Relaxed structures from a DFT study of Si on As's site at the Ga core of the 30° Shockley partial in GaAs (F-43m)

They can include metastable forms and reference structures, such as a clean host or a free molecule. Learned potentials proposed many of the starting structures, and made any amorphous part.

The defect in the dipole's cell (As287Ga288Si, charge -1), relaxed in r2SCAN:
576
Lattice="21.4436 -19.6645 0.9696 20.3312 19.6645 -0.8532 0 0 16.0337" pbc="T T T"
As 12.495 9.409 -0.36
Ga 28.726 10.224 -0.283
As 17.195 6.133 -0.183
As 24.147 6.121 -0.154
Ga 19.518 6.94 -0.15
Ga 26.458 6.929 -0.199
As 19.491 9.394 -0.163
As 26.428 9.384 -0.21
Ga 14.831 10.216 -0.233
Ga 21.81 10.204 -0.156
As 14.857 12.676 -0.206
As 21.913 2.851 -0.071
Ga 17.261 3.682 -0.118
Ga 24.221 3.669 -0.094
As 21.808 12.66 -0.122
Ga 17.19 13.488 -0.132
Ga 24.119 13.474 -0.149
As 24.139 15.931 -0.075
Ga 22.025 0.399 0.046
As 17.253 15.944 -0.046
Ga 19.584 16.778 -0.019
As 12.969 -0.457 0.142
Ga 15.214 0.414 0.053
Ga 26.861 -2.853 0.237
Ga 12.986 -2.919 0.288
As 29.294 -6.934 0.401
As 31.645 -3.583 0.395
Ga 10.73 -6.31 0.473
Ga 31.624 -6.063 0.495
As 10.757 -3.898 0.476
As 8.39 -7.004 0.593
Ga 6.102 -2.9 0.72
Ga 34.004 -2.805 0.86
As 6.141 -0.425 0.86
Ga 3.903 0.444 0.967
As 41.226 -0.423 1.098
Ga 38.935 0.413 1.159
As 4.22 2.887 1.204
As 34.164 -0.369 1.276
Ga 6.58 3.69 1.267
As 6.636 6.147 1.369
Ga 34.476 3.756 1.505
As 34.528 6.196 1.548
Ga 8.981 6.934 1.557
Ga 11.328 10.258 1.617
As 11.427 2.811 1.683
As 32.186 2.988 1.688
As 13.689 6.132 1.722
Ga 29.948 6.972 1.734
As 29.885 9.425 1.684
As 9.583 -0.621 1.764
Ga 13.743 3.676 1.798
As 27.63 6.142 1.783
Ga 16.019 6.946 1.806
As 16.002 9.402 1.785
As 22.966 9.386 1.843
Ga 18.329 10.212 1.839
Ga 25.28 10.194 1.807
As 25.266 12.649 1.835
As 18.433 2.857 1.91
As 25.387 2.857 1.912
Ga 20.747 3.67 1.921
Ga 27.687 3.688 1.864
As 20.681 6.123 1.863
Ga 22.997 6.932 1.856
As 18.342 12.669 1.875
Ga 20.663 13.486 1.894
As 23.218 -0.42 2.048
As 30.041 -0.407 1.958
Ga 25.52 0.406 2.011
As 20.712 15.942 1.977
Ga 23.028 16.774 1.958
As 16.277 -0.415 2.113
Ga 11.765 0.396 2.075
Ga 18.575 0.408 2.069
As 18.728 -16.788 2.208
Ga 21.038 -15.957 2.175
As 21.041 -3.686 2.19
Ga 16.407 -2.869 2.217
Ga 23.353 -2.87 2.192
As 21.105 -13.502 2.251
Ga 16.49 -12.677 2.308
Ga 23.423 -12.684 2.261
As 16.499 -10.223 2.337
As 23.447 -10.227 2.289
Ga 18.804 -9.409 2.291
Ga 25.771 -9.412 2.332
As 18.787 -6.955 2.274
As 25.765 -6.956 2.306
Ga 21.097 -6.139 2.257
As 14.116 -3.705 2.307
As 28.051 -3.677 2.284
Ga 30.372 -2.815 2.32
Ga 14.152 -6.162 2.354
Ga 28.091 -6.131 2.378
Ga 9.557 -3.011 2.408
Ga 32.172 0.655 2.378
As 30.449 -10.255 2.484
Ga 11.869 -9.453 2.48
As 11.861 -7.004 2.497
As 32.794 -6.932 2.535
Ga 7.238 -6.204 2.616
As 7.251 -3.757 2.67
Ga 7.495 0.416 2.746
Ga 35.137 -6.149 2.757
As 35.193 -3.694 2.842
Ga 37.547 -2.887 2.937
As 2.834 -0.424 2.975
Ga 0.55 0.421 3.035
As 37.79 -0.435 3.145
Ga 35.506 0.373 3.241
As 7.796 2.83 3.26
As 35.61 2.859 3.459
Ga 10.17 3.59 3.609
As 10.164 6.075 3.594
Ga 33.3 6.957 3.561
As 12.495 9.408 3.65
Ga 31.08 3.916 3.691
Si 31.047 6.254 3.676
Ga 12.493 6.934 3.7
Ga 28.753 10.214 3.718
As 14.927 2.855 3.845
As 28.856 2.855 3.846
As 17.19 6.126 3.827
Ga 26.481 6.934 3.801
As 19.493 9.393 3.845
As 26.441 9.392 3.798
Ga 14.829 10.221 3.777
As 14.848 12.683 3.807
As 21.919 2.854 3.935
Ga 17.254 3.672 3.895
Ga 24.224 3.671 3.91
As 24.164 6.125 3.856
Ga 19.514 6.937 3.859
Ga 21.813 10.206 3.851
As 21.82 12.665 3.885
Ga 17.181 13.489 3.882
Ga 24.136 13.483 3.857
As 24.183 15.945 3.93
Ga 22.062 0.404 4.043
Ga 28.906 0.388 3.98
As 17.235 15.944 3.974
Ga 19.563 16.775 3.995
As 19.767 -0.417 4.064
As 26.624 -0.426 4.058
Ga 15.056 0.41 4.087
As 22.184 -16.782 4.173
Ga 17.569 -15.963 4.23
Ga 24.511 -15.951 4.184
As 17.577 -3.689 4.218
As 24.527 -3.694 4.22
Ga 19.878 -2.868 4.185
As 12.732 -0.435 4.198
As 17.637 -13.505 4.298
As 24.583 -13.496 4.269
Ga 19.943 -12.686 4.264
Ga 26.914 -12.682 4.332
As 19.962 -10.229 4.292
Ga 22.276 -9.412 4.29
As 15.329 -6.963 4.341
As 22.262 -6.958 4.271
Ga 17.628 -6.141 4.28
Ga 24.581 -6.146 4.295
Ga 12.939 -2.886 4.3
Ga 26.845 -2.866 4.253
As 13.057 -10.257 4.439
As 26.949 -10.221 4.351
Ga 15.338 -9.414 4.352
As 29.298 -6.931 4.408
As 31.66 -3.581 4.399
Ga 29.283 -9.403 4.46
Ga 10.671 -6.146 4.488
Ga 31.629 -6.062 4.5
As 10.637 -3.663 4.5
As 8.385 -6.997 4.604
Ga 6.171 -2.902 4.722
As 6.417 -0.437 4.817
Ga 34.043 -2.844 4.853
Ga 4.091 0.417 4.938
Ga 32.26 0.648 4.862
As 41.154 -0.424 5.128
Ga 38.865 0.417 5.201
As 4.249 2.875 5.202
As 34.385 -0.436 5.272
Ga 6.596 3.68 5.26
As 6.647 6.141 5.365
Ga 34.495 3.762 5.484
As 34.537 6.201 5.531
As 32.22 2.966 5.625
Ga 8.986 6.934 5.558
Ga 29.944 6.98 5.638
Ga 11.328 10.26 5.625
As 11.385 2.787 5.714
As 13.677 6.115 5.734
As 29.884 9.431 5.722
Ga 13.723 3.651 5.815
Ga 27.679 3.694 5.819
As 27.631 6.148 5.807
Ga 16.01 6.936 5.814
As 15.999 9.395 5.791
Ga 18.328 10.207 5.845
Ga 25.279 10.19 5.811
As 25.261 12.643 5.849
As 30.242 -0.352 5.947
As 18.439 2.857 5.917
As 25.38 2.857 5.921
Ga 20.751 3.67 5.928
As 20.683 6.122 5.869
Ga 22.998 6.93 5.858
As 22.965 9.384 5.851
As 18.345 12.663 5.879
Ga 20.666 13.485 5.896
Ga 18.593 0.408 6.041
Ga 25.483 0.406 6.047
As 20.719 15.942 5.974
Ga 23.035 16.78 5.951
As 16.302 -0.421 6.061
As 23.192 -0.422 6.076
As 18.714 -16.786 6.22
Ga 21.028 -15.955 6.187
As 21.038 -3.687 6.205
Ga 16.409 -2.874 6.21
Ga 23.349 -2.872 6.204
As 21.101 -13.5 6.261
Ga 16.497 -12.673 6.323
Ga 23.418 -12.676 6.271
As 16.502 -10.22 6.346
As 23.448 -10.22 6.298
Ga 18.805 -9.408 6.303
Ga 25.774 -9.405 6.343
As 18.785 -6.954 6.288
As 25.773 -6.947 6.314
Ga 14.157 -6.166 6.345
Ga 21.095 -6.14 6.27
As 14.118 -3.711 6.285
As 28.074 -3.659 6.288
Ga 30.4 -2.779 6.318
Ga 11.625 0.385 6.272
Ga 11.869 -9.455 6.429
As 11.864 -7.008 6.436
Ga 28.102 -6.118 6.384
As 30.451 -10.256 6.49
As 32.79 -6.93 6.546
Ga 7.232 -6.216 6.633
Ga 9.524 -3.009 6.625
As 7.226 -3.773 6.716
Ga 35.131 -6.146 6.778
As 35.177 -3.689 6.879
As 2.873 -0.416 6.914
Ga 7.352 0.436 6.947
Ga 37.527 -2.876 6.958
Ga 0.582 0.421 6.991
As 37.708 -0.417 7.201
As 9.516 -0.614 7.256
Ga 35.411 0.448 7.331
As 7.758 2.856 7.288
As 35.597 2.903 7.476
Ga 10.148 3.607 7.631
As 10.154 6.086 7.605
Ga 33.364 6.979 7.555
Ga 31.095 3.736 7.663
As 31.056 6.187 7.668
Ga 12.489 6.937 7.708
As 12.495 9.409 7.657
Ga 28.728 10.224 7.724
As 28.818 2.889 7.836
As 17.196 6.133 7.834
Ga 26.461 6.929 7.805
As 26.429 9.385 7.809
Ga 14.831 10.216 7.784
As 14.857 12.676 7.812
Ga 29.003 0.448 7.91
As 14.948 2.853 7.852
As 21.914 2.851 7.946
Ga 17.261 3.682 7.899
Ga 24.221 3.67 7.918
As 24.15 6.122 7.869
Ga 19.518 6.94 7.866
As 19.491 9.394 7.854
Ga 21.81 10.204 7.859
As 21.808 12.66 7.895
Ga 17.19 13.488 7.885
Ga 24.119 13.474 7.866
As 24.139 15.931 7.941
As 26.701 -0.407 8.033
As 17.253 15.943 7.97
Ga 19.584 16.778 7.997
As 19.723 -0.417 8.082
Ga 15.214 0.413 8.07
Ga 22.025 0.399 8.062
As 22.193 -16.783 8.171
Ga 17.575 -15.959 8.247
Ga 24.52 -15.954 8.182
As 17.559 -3.687 8.228
As 24.54 -3.683 8.226
Ga 19.863 -2.868 8.195
As 12.969 -0.457 8.159
As 17.643 -13.502 8.312
As 24.588 -13.498 8.268
Ga 19.949 -12.684 8.277
Ga 26.921 -12.692 8.334
As 19.968 -10.227 8.301
Ga 22.281 -9.409 8.3
As 22.27 -6.953 8.279
Ga 17.614 -6.143 8.29
Ga 24.59 -6.137 8.302
Ga 12.986 -2.92 8.305
Ga 26.861 -2.853 8.252
As 13.023 -10.229 8.44
As 26.951 -10.228 8.357
Ga 15.329 -9.42 8.357
As 15.309 -6.964 8.351
As 29.294 -6.934 8.418
As 31.643 -3.583 8.411
Ga 29.283 -9.407 8.467
Ga 10.73 -6.309 8.485
Ga 31.623 -6.063 8.512
As 10.757 -3.897 8.494
As 8.39 -7.004 8.616
Ga 6.102 -2.9 8.736
Ga 34 -2.804 8.877
As 6.141 -0.425 8.876
Ga 3.903 0.444 8.983
As 41.227 -0.424 9.115
Ga 38.936 0.412 9.175
As 4.221 2.887 9.22
As 34.163 -0.364 9.293
Ga 6.581 3.69 9.284
As 6.637 6.148 9.386
Ga 34.488 3.747 9.52
As 34.524 6.188 9.548
Ga 8.982 6.934 9.574
Ga 11.329 10.258 9.634
As 11.427 2.811 9.7
As 32.188 2.996 9.688
As 13.688 6.132 9.738
Ga 29.919 6.987 9.682
As 29.89 9.431 9.709
As 9.582 -0.621 9.782
Ga 13.743 3.676 9.814
As 27.624 6.135 9.806
Ga 16.017 6.946 9.822
As 16.002 9.402 9.802
Ga 25.276 10.197 9.819
As 18.433 2.856 9.928
As 25.385 2.857 9.928
Ga 20.747 3.67 9.938
Ga 27.687 3.679 9.863
As 20.678 6.122 9.88
Ga 22.993 6.933 9.871
As 22.963 9.387 9.86
Ga 18.329 10.212 9.855
As 18.342 12.669 9.891
As 25.264 12.651 9.852
Ga 20.663 13.486 9.91
As 30.043 -0.405 9.971
Ga 25.522 0.406 10.026
As 20.712 15.942 9.993
Ga 23.028 16.774 9.974
As 16.276 -0.417 10.131
As 23.22 -0.419 10.065
Ga 11.765 0.396 10.092
Ga 18.575 0.407 10.086
As 18.731 -16.789 10.224
Ga 21.041 -15.958 10.192
As 21.042 -3.686 10.207
Ga 16.407 -2.871 10.234
Ga 23.354 -2.869 10.209
As 21.11 -13.503 10.269
Ga 16.495 -12.674 10.327
Ga 23.427 -12.683 10.279
As 23.449 -10.227 10.306
Ga 18.806 -9.409 10.307
Ga 25.773 -9.411 10.35
As 18.787 -6.955 10.291
As 25.767 -6.955 10.323
Ga 21.097 -6.139 10.274
As 14.115 -3.707 10.324
As 28.052 -3.675 10.301
Ga 30.374 -2.815 10.337
As 16.499 -10.223 10.35
Ga 14.153 -6.164 10.368
Ga 28.092 -6.13 10.395
Ga 9.557 -3.011 10.425
Ga 32.171 0.659 10.393
As 30.449 -10.255 10.501
Ga 11.876 -9.45 10.478
As 11.86 -7.004 10.512
As 32.794 -6.932 10.552
Ga 7.235 -6.2 10.633
As 7.25 -3.754 10.688
Ga 35.137 -6.148 10.774
Ga 7.495 0.417 10.763
As 35.192 -3.691 10.859
Ga 37.548 -2.889 10.953
As 2.835 -0.424 10.992
Ga 0.551 0.421 11.052
As 37.791 -0.436 11.161
Ga 35.507 0.368 11.258
As 7.796 2.831 11.276
As 35.617 2.856 11.475
Ga 10.17 3.59 11.626
As 10.164 6.075 11.611
Ga 33.38 6.982 11.577
Ga 31.091 3.848 11.707
As 31.05 6.262 11.696
Ga 12.493 6.934 11.716
As 12.495 9.408 11.666
Ga 28.741 10.218 11.734
As 17.187 6.125 11.843
Ga 26.471 6.942 11.817
As 26.434 9.396 11.814
Ga 14.828 10.221 11.794
As 14.849 12.683 11.823
As 14.926 2.854 11.862
As 28.844 2.864 11.86
Ga 17.253 3.671 11.912
Ga 24.224 3.67 11.927
As 24.16 6.124 11.872
Ga 19.51 6.937 11.876
As 19.49 9.393 11.861
Ga 21.81 10.208 11.868
As 21.818 12.666 11.902
Ga 17.181 13.489 11.899
Ga 24.133 13.485 11.874
As 24.182 15.946 11.947
Ga 28.917 0.386 11.997
As 21.919 2.854 11.951
As 17.236 15.944 11.99
Ga 19.564 16.775 12.011
As 19.766 -0.418 12.081
As 26.629 -0.419 12.075
Ga 15.056 0.409 12.104
Ga 22.062 0.403 12.06
As 22.186 -16.782 12.19
Ga 17.577 -15.965 12.246
Ga 24.513 -15.951 12.201
As 17.576 -3.692 12.235
As 24.531 -3.69 12.237
Ga 19.877 -2.87 12.202
As 12.731 -0.437 12.215
As 17.64 -13.506 12.314
As 24.587 -13.496 12.286
Ga 19.948 -12.685 12.28
Ga 26.917 -12.681 12.349
As 19.963 -10.228 12.309
Ga 22.278 -9.411 12.307
As 22.264 -6.956 12.288
Ga 17.627 -6.145 12.297
Ga 24.584 -6.143 12.312
Ga 12.939 -2.887 12.317
Ga 26.849 -2.861 12.27
As 26.951 -10.22 12.368
Ga 15.345 -9.419 12.368
As 15.325 -6.968 12.358
As 29.299 -6.93 12.425
As 31.66 -3.58 12.416
As 13.047 -10.245 12.455
Ga 29.285 -9.402 12.477
Ga 10.671 -6.148 12.504
Ga 31.63 -6.061 12.517
As 10.636 -3.665 12.517
As 8.383 -6.995 12.62
Ga 6.17 -2.899 12.739
As 6.417 -0.434 12.834
Ga 34.042 -2.842 12.87
Ga 32.258 0.654 12.876
Ga 4.091 0.419 12.955
As 41.155 -0.425 13.144
Ga 38.866 0.415 13.218
As 4.249 2.876 13.219
As 34.382 -0.431 13.29
Ga 6.596 3.68 13.278
As 6.647 6.142 13.383
Ga 34.511 3.751 13.502
As 34.534 6.191 13.563
Ga 8.987 6.934 13.575
Ga 11.329 10.26 13.642
As 11.384 2.787 13.731
As 32.228 2.975 13.658
Ga 29.912 6.997 13.73
As 29.888 9.438 13.732
Ga 13.723 3.651 13.832
As 13.676 6.115 13.751
As 27.618 6.14 13.818
Ga 16.009 6.936 13.831
As 15.999 9.395 13.808
Ga 25.274 10.193 13.832
As 18.438 2.856 13.933
As 25.378 2.857 13.939
Ga 20.75 3.67 13.945
Ga 27.678 3.684 13.852
As 20.679 6.122 13.884
Ga 22.993 6.931 13.875
As 22.961 9.385 13.867
Ga 18.327 10.207 13.863
As 25.258 12.645 13.866
As 18.345 12.664 13.896
Ga 20.666 13.485 13.914
As 30.245 -0.347 13.968
As 20.719 15.942 13.991
Ga 23.035 16.78 13.968
As 16.301 -0.422 14.077
As 23.193 -0.422 14.093
Ga 18.593 0.407 14.058
Ga 25.485 0.405 14.066
As 18.717 -16.787 14.237
Ga 21.031 -15.955 14.203
As 21.038 -3.687 14.222
Ga 16.408 -2.875 14.227
Ga 23.35 -2.871 14.221
As 21.104 -13.5 14.277
Ga 16.501 -12.672 14.335
Ga 23.421 -12.675 14.287
As 23.45 -10.22 14.314
Ga 18.807 -9.408 14.32
As 18.785 -6.954 14.305
As 25.775 -6.945 14.331
Ga 21.095 -6.14 14.287
As 14.117 -3.712 14.302
As 28.076 -3.656 14.306
Ga 30.403 -2.778 14.337
Ga 11.625 0.385 14.289
As 16.5 -10.22 14.366
Ga 25.775 -9.404 14.36
Ga 14.158 -6.167 14.365
Ga 28.104 -6.116 14.401
As 30.451 -10.255 14.507
Ga 11.876 -9.454 14.463
As 11.863 -7.008 14.455
As 32.791 -6.93 14.563
Ga 7.229 -6.212 14.649
Ga 9.524 -3.009 14.642
As 7.224 -3.771 14.731
Ga 35.132 -6.146 14.793
As 35.178 -3.689 14.894
As 2.873 -0.416 14.931
Ga 37.528 -2.876 14.974
Ga 0.582 0.422 15.008
Ga 7.351 0.437 14.964
As 37.708 -0.418 15.217
As 9.516 -0.614 15.272
As 7.758 2.857 15.305
Ga 35.412 0.446 15.351
As 35.598 2.902 15.5
Ga 10.148 3.607 15.648
As 10.155 6.086 15.623
Ga 33.365 6.979 15.595
Ga 31.096 3.736 15.704
As 31.059 6.186 15.699
Ga 12.489 6.937 15.725
Ga 29.003 0.449 15.933
As 14.948 2.853 15.869
As 28.819 2.89 15.864
As 19.723 -0.417 16.099
As 26.701 -0.406 16.052
As 22.193 -16.783 16.189
Ga 24.52 -15.953 16.199
As 17.559 -3.688 16.245
As 24.541 -3.683 16.243
Ga 19.863 -2.868 16.212
Ga 17.575 -15.96 16.262
As 17.642 -13.502 16.325
As 24.588 -13.498 16.285
Ga 19.948 -12.684 16.29
As 19.967 -10.227 16.318
Ga 22.281 -9.409 16.316
As 22.27 -6.953 16.296
Ga 17.614 -6.143 16.308
Ga 24.59 -6.137 16.319
Ga 26.921 -12.692 16.35
As 26.951 -10.228 16.374
Ga 15.329 -9.42 16.381
As 15.309 -6.964 16.371
As 13.023 -10.229 16.47
Ga 29.283 -9.406 16.484
